Relaxed point defects in GeO2 (Pbcn)

Each is one defect in a periodic cell, named by the atoms that it adds and removes. Nearby atoms may have rearranged, and its site needn't be the most stable one. Unless it was free, the lattice is the bulk crystal's, which may come from another functional.

Ge in place of one O atom (Ge33O63, charge +6), loosely relaxed in r2SCAN:
96
Lattice="8.6206 -5.3256 0 8.6206 5.3256 0 0 -5.3256 9.5416" pbc="T T T"
O 16.141 -0.781 0.266
O 11.975 -0.483 0.282
O 7.376 2.039 0.344
O 7.541 -0.738 0.42
O 3.343 -0.613 0.413
O 11.802 2.058 0.382
O 7.554 -3.396 0.452
O 11.616 -3.314 0.515
Ge 8.469 -4.909 1.118
Ge 8.574 -2.049 1.081
Ge 14.992 -1.903 1.203
Ge 2.204 -1.848 1.186
Ge 6.009 -1.748 1.18
Ge 4.278 0.837 1.223
Ge 12.967 0.86 1.177
Ge 8.595 1.079 1.179
Ge 11.285 -1.706 1.266
O 5.485 -3.266 2.019
O 9.738 -0.99 1.984
O 1.018 -0.644 2.025
O 13.91 -0.62 1.992
O 5.447 2.023 2.037
O 9.834 2.048 2.025
O 5.278 -0.502 2.124
O 7.616 -2.093 2.667
O 16.109 -2.112 2.728
O 7.722 0.539 2.717
O 11.914 0.53 2.73
O 7.662 -4.751 2.751
O 11.849 -4.74 2.781
O 3.203 -2.085 2.768
O 11.886 -2.159 2.867
Ge 8.639 -6.244 3.628
Ge 6.486 -3.554 3.6
Ge 13.002 -0.816 3.644
Ge 6.488 1.804 3.607
Ge 10.842 1.818 3.609
Ge 4.265 -0.858 3.674
Ge 8.693 -0.81 3.708
Ge 10.946 -3.571 3.817
O 5.548 -2.047 4.318
O 5.329 -4.714 4.391
O 9.639 -4.709 4.357
O 1.195 -2.083 4.409
O 9.839 -2.107 4.389
O 14.13 -2.056 4.393
O 5.305 0.603 4.393
O 9.678 0.595 4.404
O 7.506 -3.234 5.102
O 16.122 -3.248 5.148
O 7.643 -5.902 5.152
O 11.926 -5.902 5.205
O 3.197 -3.239 5.171
O 7.629 -0.58 5.158
O 11.946 -0.578 5.165
O 11.878 -3.217 5.273
Ge 8.642 -4.433 5.928
Ge 6.479 -1.833 5.931
Ge 10.797 -7.158 5.998
Ge 6.477 -7.119 5.961
Ge 4.31 -4.476 5.977
Ge 13 -4.483 6.005
Ge 10.816 -1.785 6.013
Ge 8.634 0.878 5.979
O 5.438 -3.24 6.743
O 5.322 -5.902 6.786
O 9.662 -5.875 6.751
O 1.144 -3.241 6.809
O 9.79 -3.249 6.785
O 14.115 -3.236 6.767
O 5.36 -0.599 6.756
O 9.642 -0.584 6.762
O 7.595 -4.696 7.501
O 16.271 -4.747 7.543
O 7.441 -2.105 7.504
O 7.482 -7.385 7.561
O 11.725 -7.384 7.622
O 3.302 -4.711 7.566
O 11.975 -4.726 7.555
O 11.776 -2.054 7.573
Ge 8.599 -6.064 8.199
Ge 12.994 -6.17 8.281
Ge 4.28 -6.142 8.319
Ge 2.123 -3.554 8.346
Ge 6.39 -3.51 8.303
Ge 10.803 -3.519 8.347
Ge 15.097 -3.542 8.271
Ge 8.633 -0.947 8.256
O 5.418 -7.443 9.107
O 9.733 -7.374 9.233
O 0.993 -4.794 9.203
O 5.307 -4.762 9.201
O 9.565 -4.766 9.225
O 14.015 -4.725 9.17
O 5.356 -2.129 9.175
O 9.759 -2.119 9.185

Ge in place of one O atom (Ge33O63, charge +3, atomic moments summing to 0.8 μB), loosely relaxed in r2SCAN:
96
Lattice="8.6206 -5.3256 0 8.6206 5.3256 0 0 -5.3256 9.5416" pbc="T T T"
O 7.398 -3.139 0.25
O 11.998 -0.546 0.322
O 11.827 2.021 0.337
O 7.605 -0.579 0.37
O 16.231 -0.602 0.387
O 7.465 2.068 0.384
O 11.676 -3.363 0.509
O 3.266 -0.572 0.463
Ge 8.092 -4.39 1.248
Ge 2.213 -2.021 1.198
Ge 6.45 -1.793 1.163
Ge 15.087 -1.847 1.2
Ge 10.863 -1.59 1.158
Ge 4.53 0.811 1.212
Ge 8.605 0.835 1.185
Ge 12.991 0.845 1.189
Ge 10.388 -4.509 1.396
O 5.529 -3.281 1.988
O 1.106 -0.782 2.034
O 5.357 -0.622 2.04
O 9.596 -0.641 2.007
O 13.945 -0.611 1.99
O 9.806 1.972 2.02
O 5.483 2.084 2.039
O 11.925 -4.747 2.686
O 7.547 -2.15 2.713
O 11.761 -2.04 2.724
O 11.943 0.573 2.74
O 3.227 -2.144 2.774
O 16.13 -2.088 2.758
O 7.606 0.575 2.76
O 7.495 -4.812 2.875
Ge 8.63 -6.219 3.624
Ge 6.439 -3.479 3.642
Ge 4.314 -0.893 3.598
Ge 8.593 -0.833 3.593
Ge 12.952 -0.82 3.586
Ge 6.497 1.822 3.61
Ge 10.796 1.775 3.615
Ge 10.763 -3.417 3.665
O 5.271 0.615 4.343
O 5.302 -4.71 4.404
O 9.611 -4.733 4.376
O 1.176 -2.084 4.39
O 5.496 -2.046 4.396
O 9.753 -2.036 4.406
O 14.099 -2.046 4.372
O 9.615 0.59 4.4
O 11.92 -5.909 5.127
O 11.926 -0.58 5.146
O 7.63 -5.918 5.166
O 3.172 -3.251 5.171
O 7.482 -3.241 5.168
O 11.79 -3.22 5.15
O 16.091 -3.249 5.163
O 7.6 -0.577 5.151
Ge 12.928 -4.476 5.929
Ge 6.455 -7.105 5.951
Ge 10.779 -7.125 5.952
Ge 4.325 -4.469 5.973
Ge 8.621 -4.479 5.971
Ge 6.495 -1.809 5.984
Ge 10.781 -1.778 5.984
Ge 8.613 0.852 5.972
O 14.055 -3.23 6.724
O 5.34 -0.572 6.745
O 5.308 -5.897 6.777
O 9.638 -5.914 6.788
O 9.779 -3.252 6.758
O 1.136 -3.219 6.76
O 5.473 -3.233 6.783
O 9.625 -0.578 6.777
O 7.447 -7.365 7.521
O 11.787 -7.364 7.548
O 3.323 -4.697 7.546
O 7.63 -4.714 7.541
O 11.955 -4.721 7.508
O 11.765 -2.047 7.546
O 16.274 -4.697 7.57
O 7.478 -2.036 7.565
Ge 4.281 -6.15 8.331
Ge 8.611 -6.163 8.344
Ge 12.995 -6.145 8.301
Ge 2.157 -3.456 8.256
Ge 6.491 -3.487 8.332
Ge 10.774 -3.531 8.309
Ge 15.025 -3.47 8.255
Ge 8.662 -0.845 8.354
O 1.141 -4.757 9.113
O 5.323 -4.724 9.147
O 13.984 -4.722 9.142
O 5.398 -7.355 9.154
O 9.797 -7.41 9.234
O 9.644 -4.755 9.172
O 5.431 -2.093 9.178
O 9.786 -2.099 9.176

Ge in place of one O atom (Ge33O63, charge +5, atomic moments summing to 0.7 μB), loosely relaxed in r2SCAN:
96
Lattice="8.6206 -5.3256 0 8.6206 5.3256 0 0 -5.3256 9.5416" pbc="T T T"
O 16.184 -0.739 0.309
O 11.978 -0.486 0.286
O 7.444 -3.366 0.407
O 3.323 -0.599 0.404
O 7.408 2.02 0.363
O 11.798 2.059 0.38
O 11.661 -3.293 0.487
O 7.643 -0.814 0.461
Ge 8.521 -4.818 1.148
Ge 8.687 -2.232 1.173
Ge 15.027 -1.891 1.204
Ge 2.193 -1.849 1.184
Ge 6.102 -1.767 1.173
Ge 11.241 -1.698 1.25
Ge 4.291 0.833 1.217
Ge 12.972 0.866 1.178
Ge 8.614 0.988 1.183
O 5.467 -3.256 2.03
O 9.708 -0.866 1.969
O 1.018 -0.643 2.03
O 13.909 -0.624 1.99
O 5.451 2.031 2.031
O 9.82 2.035 2.02
O 5.279 -0.53 2.093
O 7.569 -2.079 2.684
O 16.106 -2.108 2.743
O 7.694 0.545 2.735
O 11.919 0.538 2.733
O 7.628 -4.761 2.761
O 11.857 -4.734 2.772
O 3.19 -2.082 2.768
O 11.858 -2.146 2.849
Ge 8.632 -6.235 3.622
Ge 6.478 -3.547 3.605
Ge 12.994 -0.814 3.635
Ge 6.484 1.806 3.601
Ge 10.831 1.819 3.602
Ge 4.275 -0.86 3.652
Ge 8.672 -0.796 3.697
Ge 10.917 -3.566 3.783
O 5.535 -2.051 4.337
O 5.325 -4.717 4.397
O 9.629 -4.711 4.359
O 1.186 -2.081 4.407
O 9.821 -2.099 4.372
O 14.118 -2.058 4.392
O 5.301 0.601 4.386
O 9.667 0.599 4.408
O 16.113 -3.251 5.15
O 7.5 -3.242 5.118
O 7.637 -5.907 5.155
O 11.926 -5.905 5.188
O 3.192 -3.243 5.167
O 11.857 -3.223 5.248
O 7.625 -0.583 5.164
O 11.939 -0.581 5.161
Ge 8.634 -4.45 5.944
Ge 6.482 -1.837 5.945
Ge 10.795 -7.154 5.99
Ge 6.471 -7.122 5.962
Ge 4.312 -4.477 5.979
Ge 12.984 -4.484 5.992
Ge 10.804 -1.789 6.003
Ge 8.63 0.876 5.985
O 5.316 -5.906 6.785
O 9.654 -5.888 6.757
O 9.785 -3.253 6.777
O 1.15 -3.241 6.806
O 5.449 -3.247 6.757
O 14.103 -3.239 6.762
O 5.356 -0.599 6.751
O 9.637 -0.585 6.764
O 7.6 -4.714 7.521
O 11.967 -4.727 7.544
O 16.261 -4.743 7.541
O 7.451 -2.099 7.519
O 7.476 -7.386 7.552
O 11.744 -7.381 7.605
O 3.308 -4.711 7.564
O 11.774 -2.056 7.561
Ge 8.606 -6.095 8.235
Ge 13 -6.165 8.285
Ge 4.279 -6.147 8.327
Ge 2.138 -3.54 8.345
Ge 6.415 -3.513 8.321
Ge 10.797 -3.516 8.342
Ge 15.086 -3.531 8.276
Ge 8.631 -0.922 8.28
O 5.41 -7.424 9.114
O 9.751 -7.369 9.21
O 0.989 -4.769 9.18
O 5.323 -4.765 9.2
O 9.585 -4.76 9.2
O 13.998 -4.729 9.159
O 5.391 -2.115 9.175
O 9.765 -2.107 9.177
